Relaxed structures: amorphous Si58B35Al7 oxide

A learned potential made each cell by melting and quenching, and DFT then relaxed it at 0 K.

A cell of the glass, with its volume free (Al3B13O66Si21), relaxed in r2SCAN+rVV10:
103
Lattice="11.0498 0 0 0 11.0498 0 0 0 11.0498" pbc="T T T"
O 6.666 1.606 0.128
O 3.789 2.125 0.236
Si 10.758 2.52 0.241
O 9.226 2.027 0.328
O 10.848 4.092 0.572
O 8.719 9.111 0.634
Si 3.894 3.668 0.728
O 2.415 4.275 0.847
O 0.763 6.39 0.848
O 7.857 6.585 0.794
O 1.543 9.024 0.783
B 6.131 1.145 1.308
Si 0.988 4.863 1.339
O 10.453 10.545 1.29
O 5.503 10.989 1.336
O 0.587 1.777 1.387
B 9.162 10.157 1.386
Si 7.85 8.028 1.481
Si 1.447 7.652 1.591
O 6.346 8.51 1.688
O 4.686 3.73 2.139
O 2.859 7.011 2.07
Si 0.099 0.544 2.313
O 3.972 9.029 2.304
Si 5.459 9.7 2.339
O 8.299 10.722 2.33
O 6.248 1.937 2.424
B 5.802 3.186 2.728
B 3.806 7.733 2.767
O 0.854 4.643 2.945
O 8.603 7.933 2.918
O 0.564 7.996 2.894
O 1.303 10.947 3.154
B 8.751 0.386 3.433
O 9.981 0.986 3.38
O 6.538 3.9 3.63
O 4.448 7.172 3.799
O 5.815 10.034 3.847
O 7.968 5.703 4.044
B 6.799 5.065 4.257
Si 8.656 7.144 4.306
O 2.035 2.016 4.367
Si 1.459 4.788 4.442
Si 0.604 7.513 4.421
B 3.133 2.792 4.499
Si 1.911 0.398 4.578
O 8.005 0.424 4.557
O 4.363 2.169 4.58
O 2.961 4.139 4.571
O 1.69 6.361 4.733
O 10.184 6.943 4.78
O 3.238 10.713 4.995
Al 4.799 10.063 5.242
O 5.937 5.534 5.251
O 1.073 8.744 5.314
Al 4.841 7.035 5.468
O 7.915 7.969 5.492
O 0.446 4.213 5.561
O 0.826 0.246 5.792
B 5.01 1.967 5.764
O 5.632 0.66 5.911
Si 7.316 0.493 5.99
O 4.892 8.601 6.14
O 9.875 9.678 6.189
Si 0.419 9.829 6.303
O 7.745 1.868 6.638
O 5.051 2.928 6.69
Al 5.603 4.58 6.74
Si 8.529 8.919 6.666
O 7.505 10.18 6.85
O 4.383 5.951 6.987
Si 10.969 4.275 7.089
O 9.656 3.389 7.292
O 7.167 4.364 7.452
O 10.572 5.803 7.466
Si 8.116 3.076 7.63
O 2.483 7.183 7.773
O 1.005 9.492 7.759
O 8.941 7.96 7.904
O 1.109 3.64 8.023
B 3.613 6.469 8.048
Si 9.916 6.82 8.554
Si 1.539 8.222 8.615
B 1.273 2.639 8.943
O 2.477 1.98 9.022
O 7.987 2.433 9.099
O 0.193 7.518 9.206
O 3.973 6.171 9.318
O 4.528 0.422 9.359
B 5.334 10.445 9.506
O 9.003 5.964 9.578
O 6.079 9.484 9.58
O 2.51 8.886 9.718
O 0.266 2.273 9.798
O 6.314 6.03 9.774
B 5.041 5.581 9.954
Si 3.264 1.108 10.146
Si 7.726 5.675 10.532
Si 7.863 2.572 10.685
O 4.792 4.488 10.723
B 2.17 9.637 10.811
O 2.413 10.983 10.856
O 7.682 4.139 11.044

A cell of the glass, with its volume free (Al2B12O63Si21), relaxed in r2SCAN+rVV10:
98
Lattice="11.0135 0 0 0 11.0135 0 0 0 11.0135" pbc="T T T"
O 0.738 0.112 0.004
B 1.1 3.889 0.084
B 0.134 9.832 0.233
O 7.376 10.532 0.252
O 8.257 3.804 0.409
B 8.618 5.118 0.387
O 2.883 1.117 0.603
O 9.872 9.777 0.673
O 9.603 1.633 0.842
B 1.812 0.353 0.902
Si 6.161 9.782 1.038
O 1.273 3.729 1.447
O 9.354 5.688 1.409
Si 8.707 2.731 1.56
O 6.674 8.348 1.612
O 7.407 1.987 2.126
O 1.691 10.664 2.052
O 2.956 5.292 2.158
B 2.269 4.112 2.282
B 6.109 7.319 2.3
O 5.827 10.775 2.265
O 4.736 7.219 2.364
B 9.602 5.044 2.618
O 9.379 3.687 2.726
O 4.936 2.113 2.793
Si 6.271 1.2 2.908
O 6.906 6.402 2.975
Si 3.819 6.159 3.212
O 2.573 3.262 3.301
B 2.344 10.628 3.274
Si 3.633 2.158 3.743
O 10.078 5.763 3.692
O 2.955 0.694 3.8
O 2.316 9.463 3.943
O 4.858 5.278 4.12
O 2.831 6.919 4.211
O 6.806 1.013 4.427
Si 6.352 5.835 4.417
O 0.443 7.823 4.736
Si 2.02 8.16 4.819
Si 10.179 6.843 4.889
O 8.831 7.754 4.918
O 7.298 4.736 5.13
O 4.153 2.551 5.197
O 6.87 9.619 5.328
O 6.301 7.117 5.41
Si 7.489 8.184 5.715
Si 6.811 0.153 5.814
O 10.361 6.101 6.331
O 2.553 8.404 6.341
O 5.393 0.596 6.528
Si 4.908 2.151 6.536
Si 7.406 4.099 6.624
O 2.149 10.966 6.722
O 8.002 0.433 6.838
B 1.072 0.829 6.847
O 6.198 3.067 6.828
O 8.84 3.362 6.804
O 10.818 0.428 6.876
O 1.497 2.146 7.026
O 7.869 8.181 7.28
Si 2.405 9.561 7.468
O 3.838 2.507 7.689
Al 9.384 0.696 7.783
O 7.326 5.19 7.82
O 1.478 5.345 7.828
Si 10.917 5.798 7.81
B 2.546 2.125 7.907
B 9.574 3.423 7.974
O 1.087 9.259 8.361
O 10.088 4.57 8.45
O 3.641 9.647 8.516
O 9.688 2.243 8.667
Si 7.185 8.435 8.707
O 6.22 9.734 8.666
O 10.813 7.051 8.855
O 3.834 5.026 9.04
O 2.327 1.623 9.165
Si 2.342 5.597 9.193
O 6.319 7.15 9.171
Si 6.937 5.654 9.324
O 2.368 7.204 9.433
Si 0.977 8.034 9.406
Si 4.861 10.138 9.448
O 9.467 0.088 9.528
O 4.753 0.724 9.72
O 8.409 8.722 9.721
B 4.618 4.242 9.839
O 5.922 4.58 9.986
Si 3.557 1.68 10.238
Al 10.413 1.616 10.331
O 8.194 5.855 10.33
O 0.456 2.969 10.402
O 4.113 3.16 10.523
O 1.649 5 10.51
Si 8.735 10.048 10.57
O 0.774 8.705 10.864
O 4.954 9.525 10.972

A cell of the glass, with its volume free (Al3B13O66Si21), relaxed in r2SCAN+rVV10:
103
Lattice="11.3641 0 0 0 11.3641 0 0 0 11.3641" pbc="T T T"
O 3.137 0.484 0.106
O 8.745 2.268 0.189
O 10.282 6.386 0.21
O 5.308 6.001 0.379
O 0.597 3.617 0.539
B 3.604 1.643 0.664
O 2.763 2.709 0.741
O 7.849 5.249 0.818
Si 3.93 6.486 1.05
O 4.446 9.764 1.069
O 4.878 1.709 1.164
Si 9.267 5.822 1.342
O 10.758 8.672 1.401
O 3.045 5.301 1.695
Al 9.004 2.684 1.801
O 6.534 0.254 2.005
Si 0.01 3.536 2.038
O 9.935 4.458 1.965
O 8.412 9.617 1.986
B 5.313 0.873 2.157
O 4.336 7.459 2.275
O 10.595 2.186 2.385
O 9.017 7.019 2.415
Si 9.542 8.576 2.472
Si 4.627 9.018 2.5
O 7.683 2.822 2.849
Si 7.254 10.401 2.813
O 1.076 4.099 3.088
Si 2.347 5.108 3.133
O 6.123 9.266 3.075
O 4.465 0.678 3.22
O 1.745 6.532 3.63
O 3.61 9.6 3.606
O 9.976 8.945 3.967
O 8.022 10.992 4.079
O 3.414 4.538 4.167
Si 7.256 3.049 4.355
O 5.98 3.993 4.448
Si 3.857 11.036 4.367
O 0.902 8.805 4.682
B 10.977 9.465 4.704
O 2.425 0.107 4.946
Si 1.112 7.184 4.949
O 6.871 1.576 5.022
B 8.121 0.594 5.069
O 9.3 1.325 5.185
Si 4.651 4.536 5.18
O 11.004 6.578 5.222
O 8.534 3.577 5.252
B 9.494 2.619 5.547
O 11.032 10.532 5.497
O 4.953 10.894 5.526
O 5.001 6.034 5.657
Al 1.399 10.411 5.812
O 10.641 2.917 6.219
B 10.153 6.113 6.192
O 2.083 7.04 6.219
Al 6.005 0.604 6.299
O 8.883 6.587 6.315
O 4.231 3.551 6.368
O 7.702 11.323 6.41
B 8.173 7.688 6.658
O 6.825 7.617 6.795
O 8.83 8.877 6.894
Si 5.412 6.872 6.975
B 11.088 3.905 7.056
O 10.574 5.161 7.059
O 2.104 9.54 7.106
O 4.328 8.041 7.195
Si 2.714 8.079 7.32
Si 8.415 10.315 7.503
O 5.398 1.536 7.579
Si 4.261 2.656 7.715
O 2.797 1.99 7.928
O 0.699 3.598 7.951
O 9.728 10.995 8.119
O 0.331 0.95 8.245
O 5.414 5.847 8.226
Si 1.321 2.224 8.548
O 7.154 10.151 8.503
B 10.402 0.689 8.669
O 2.359 7.468 8.775
O 4.667 3.673 8.923
B 5.532 4.727 9.001
O 9.849 1.479 9.638
O 6.545 4.687 9.931
Si 6.797 10.681 10
O 1.513 2.411 10.118
Si 2.226 8.102 10.24
O 5.213 10.913 10.165
O 7.681 0.619 10.264
O 2.907 9.566 10.281
B 8.749 1.452 10.499
O 7.439 7.132 10.513
O 0.637 8.191 10.53
O 9.343 8.58 10.514
B 7.983 8.373 10.663
O 7.161 9.418 10.944
Si 6.766 5.779 11.092
Si 3.945 10.5 11.083
O 2.983 7.182 11.318
Si 10.631 7.964 11.299
B 1.628 2.906 11.356

A cell of the glass, with its volume free (Al2B12O63Si21), relaxed in r2SCAN+rVV10:
98
Lattice="11.0933 0 0 0 11.0933 0 0 0 11.0933" pbc="T T T"
O 10.375 1.388 0.096
O 3.267 10.179 0.069
Si 8.248 7.011 0.264
O 2.718 7.609 0.303
O 0.45 6.413 0.417
O 7.471 0.771 0.624
O 6.701 7.208 0.724
O 7.756 3.164 0.887
B 4.241 1.878 0.996
O 2.722 5.13 1.106
Si 1.888 6.524 1.199
O 5.465 9.524 1.23
B 10.311 1.468 1.497
O 3.92 3.118 1.476
B 2.749 3.838 1.506
Si 4.046 10.312 1.508
O 9.177 7.458 1.558
B 7.834 1.981 1.674
O 4.345 0.783 1.788
Si 5.843 8.07 1.791
O 1.581 3.215 1.896
O 9.159 1.677 2.135
O 0.353 1.231 2.217
B 1.421 1.999 2.536
O 4.732 7.322 2.606
O 6.865 1.896 2.718
O 1.842 7.086 2.681
O 3.274 9.636 2.718
O 7.169 8.464 2.846
Si 8.504 7.322 2.996
O 7.981 5.852 3.269
Al 3.218 7.985 3.3
O 2.287 1.524 3.459
Si 6.328 2.39 4.137
O 6.443 4.004 4.31
O 8.9 8.14 4.348
Si 7.584 9.159 4.343
O 4.778 1.996 4.372
O 8.141 10.631 4.56
Si 3.208 1.93 4.707
Si 7.577 5.071 4.658
O 3.313 7.841 5.016
O 6.205 8.973 5.141
O 2.667 3.37 5.216
O 8.907 4.368 5.189
O 7.177 1.769 5.406
O 0.111 4.217 5.478
O 2.165 5.886 5.721
O 7.032 6.231 5.653
O 2.978 0.777 5.823
Si 7.909 0.443 5.927
B 3.137 6.855 5.885
B 9.957 4.178 6.039
Si 1.655 4.384 5.954
Si 5.909 9.411 6.699
O 9.243 0.602 6.802
O 6.97 10.625 6.937
O 3.969 6.802 7.015
O 4.454 10.019 6.994
Si 3.297 0.044 7.204
Si 7.119 6.655 7.209
O 9.655 3.999 7.363
O 1.625 4.004 7.519
O 6.343 8.076 7.527
O 8.661 6.838 7.637
O 1.945 10.422 7.777
O 6.567 5.403 8.059
O 9.891 9.042 8.096
Al 9.502 10.707 8.2
O 3.701 1.186 8.293
B 9.685 3.316 8.531
Si 3.776 6.89 8.606
O 10.708 2.426 8.761
Si 9.493 7.647 8.765
B 1.132 10.2 8.828
O 2.381 6.134 8.933
O 0.012 -0.001 9.017
Si 1.943 4.583 8.97
O 3.694 8.415 9.155
B 5.906 5.28 9.252
O 10.689 6.695 9.283
O 8.381 0.02 9.5
O 8.692 3.41 9.461
O 3.125 3.605 9.498
O 4.869 6.113 9.499
Si 3.269 1.997 9.62
O 1.298 9.276 9.79
Si 0.193 1.44 9.874
O 0.627 4.656 9.923
O 1.776 1.508 10.117
O 8.552 7.943 10.083
O 6.317 4.382 10.182
B 0.198 5.943 10.257
Si 2.759 8.853 10.406
B 7.953 0.418 10.619
O 4.38 1.688 10.73
Si 7.832 4.05 10.676
O 8.557 5.478 11.01

A cell of the glass, with its volume free (Al2B12O63Si21), relaxed in r2SCAN+rVV10:
98
Lattice="11.1415 0 0 0 11.1415 0 0 0 11.1415" pbc="T T T"
O 4.346 1.687 0.035
O 2.685 4.045 0.176
O 0.768 5.403 0.337
O 10.137 8.64 0.306
Al 4.209 3.332 0.392
Si 5.185 0.395 0.471
O 4.815 7.986 0.463
B 2.026 5.072 0.77
O 0.818 0.876 0.923
O 9.791 3.053 1.057
O 5.428 4.28 1.103
Si 6.508 5.473 1.11
O 8.011 4.887 1.189
B 9.263 9.104 1.242
O 4.232 10.463 1.251
O 6.343 0.969 1.449
O 8.17 8.385 1.585
Si 4.522 8.942 1.727
O 2.622 5.776 1.773
O 9.554 10.346 1.856
Si 8.823 3.825 2.095
Al 0.161 0.052 2.248
O 6.448 6.503 2.384
O 3.289 8.267 2.498
Si 7.075 7.963 2.731
O 5.839 9.004 2.688
O 7.792 2.771 2.754
O 0.982 9.842 2.827
Si 6.879 1.451 2.878
Si 2.564 6.881 2.927
B 9.114 0.102 2.957
O 9.72 4.59 3.201
O 10.165 0.829 3.338
O 7.832 0.205 3.372
O 1.044 7.262 3.353
O 5.646 1.755 3.901
Si 0.736 8.749 3.951
O 3.367 6.252 4.174
O 7.822 8.005 4.15
O 10.337 8.855 4.472
Si 9.614 4.9 4.786
O 2.338 0.062 4.931
O 9.718 6.454 5.138
Si 9.138 7.949 5.087
O 8.152 4.351 5.206
O 1.818 8.911 5.176
O 1.088 2.003 5.344
B 2.67 9.95 5.424
Si 5.706 1.852 5.525
B 3.444 6.273 5.507
O 10.764 4.145 5.621
B 1.953 1.046 5.78
O 7.222 2.287 5.873
O 5.319 0.411 6.087
B 7.802 3.497 6.188
O 3.759 9.739 6.19
Si 0.078 2.799 6.348
O 4.792 2.998 6.269
O 4.368 6.986 6.291
O 2.683 5.496 6.405
O 8.71 8.483 6.541
O 9.917 1.912 6.7
B 4.727 10.519 6.75
O 2.405 1.006 7.086
O 9.672 10.795 7.331
B 9.261 0.951 7.422
O 7.992 3.84 7.499
Si 3.698 6.153 7.556
O 0.889 3.031 7.738
Si 4.757 3.445 7.846
Si 9.002 9.396 7.836
O 5.132 10.208 8
O 4.763 5.052 8.099
O 8.181 1.282 8.201
Si 2.095 2.09 8.272
Si 7.58 2.728 8.624
O 3.41 2.957 8.558
O 5.96 2.742 8.681
O 2.957 6.995 8.722
O 7.668 9.746 8.653
O 10.03 8.591 8.795
Si 6.138 9.744 9.147
O 0.944 5.827 9.157
B 1.691 6.968 9.272
O 5.852 8.188 9.505
O 1.787 1.338 9.641
O 10.429 4.357 9.926
O 1.197 8.051 9.945
O 0.221 10.457 10.018
O 10.395 1.714 10.066
O 8.167 3.098 10.072
Si 10.969 8.913 10.07
B 0.324 5.18 10.193
O 5.939 10.738 10.412
Si 0.536 0.814 10.5
Si 9.707 3.075 10.588
B 5.672 7.5 10.66
O 6.339 6.328 10.87
